Relaxed point defects in Y3Rh7Ge4 (C2/m)

Each is one defect in a periodic cell, named by the atoms that it adds and removes. Nearby atoms may have rearranged, and its site needn't be the most stable one. Unless it was free, the lattice is the bulk crystal's, which may come from another functional.

One Y vacancy (Ge16Rh28Y11), relaxed in r2SCAN:
55
Lattice="-7.6466 -6.0645 0.0043 2.327 -6.0645 7.6232 -5.3196 4.043 7.6275" pbc="T T T"
Rh -4.879 -4.02 0.303
Ge -6.593 -4.062 2.045
Rh -1.384 -2.06 2.153
Y -4.341 -1.991 2.543
Y -4.381 -6.074 2.565
Rh -7.457 -6.057 3.185
Rh -2.663 -4.046 3.809
Rh -2.65 -0.007 3.785
Rh -5.577 -8.091 4.379
Rh -5.57 -4.03 4.365
Rh -5.562 0.002 4.403
Y -8.636 -4.007 5.096
Y -0.946 -2.033 5.064
Ge -6.406 -6.051 5.462
Rh -3.948 -6.051 5.501
Ge -6.4 -2.021 5.522
Rh -3.95 -2.042 5.501
Rh -3.937 1.993 5.464
Ge 1.283 -4.073 5.575
Ge -2.719 -0.027 6.344
Ge -2.733 -8.057 6.384
Ge -2.722 -4.046 6.382
Ge -10.63 -2.02 6.503
Rh -8.055 -6.068 7.298
Rh -0.435 -4.007 7.331
Rh -8.134 -2.032 7.301
Y -5.34 -8.078 7.617
Y -5.32 -4.043 7.628
Y -5.299 -0.008 7.638
Rh -10.204 -4.079 7.924
Rh -2.505 -6.054 7.954
Rh -2.584 -2.018 7.957
Ge -0.009 -6.066 8.752
Ge -7.92 -8.059 8.911
Ge -7.917 -4.04 8.873
Ge -7.907 -0.029 8.871
Ge -4.239 -6.065 9.733
Ge -11.922 -4.013 9.68
Rh -6.703 -10.079 9.791
Rh -6.689 -6.044 9.754
Rh -6.691 -2.035 9.754
Ge -4.233 -2.035 9.793
Y -9.693 -6.053 10.191
Y -2.003 -4.079 10.159
Rh -5.077 -8.088 10.852
Rh -5.069 -4.056 10.89
Rh -5.062 0.005 10.876
Rh -7.976 -4.04 11.446
Rh -7.989 -8.079 11.47
Rh -3.182 -2.029 12.07
Y -6.298 -6.095 12.712
Y -6.258 -2.012 12.69
Rh -9.255 -6.026 13.102
Ge -4.046 -4.024 13.21
Rh -5.761 -4.066 14.952
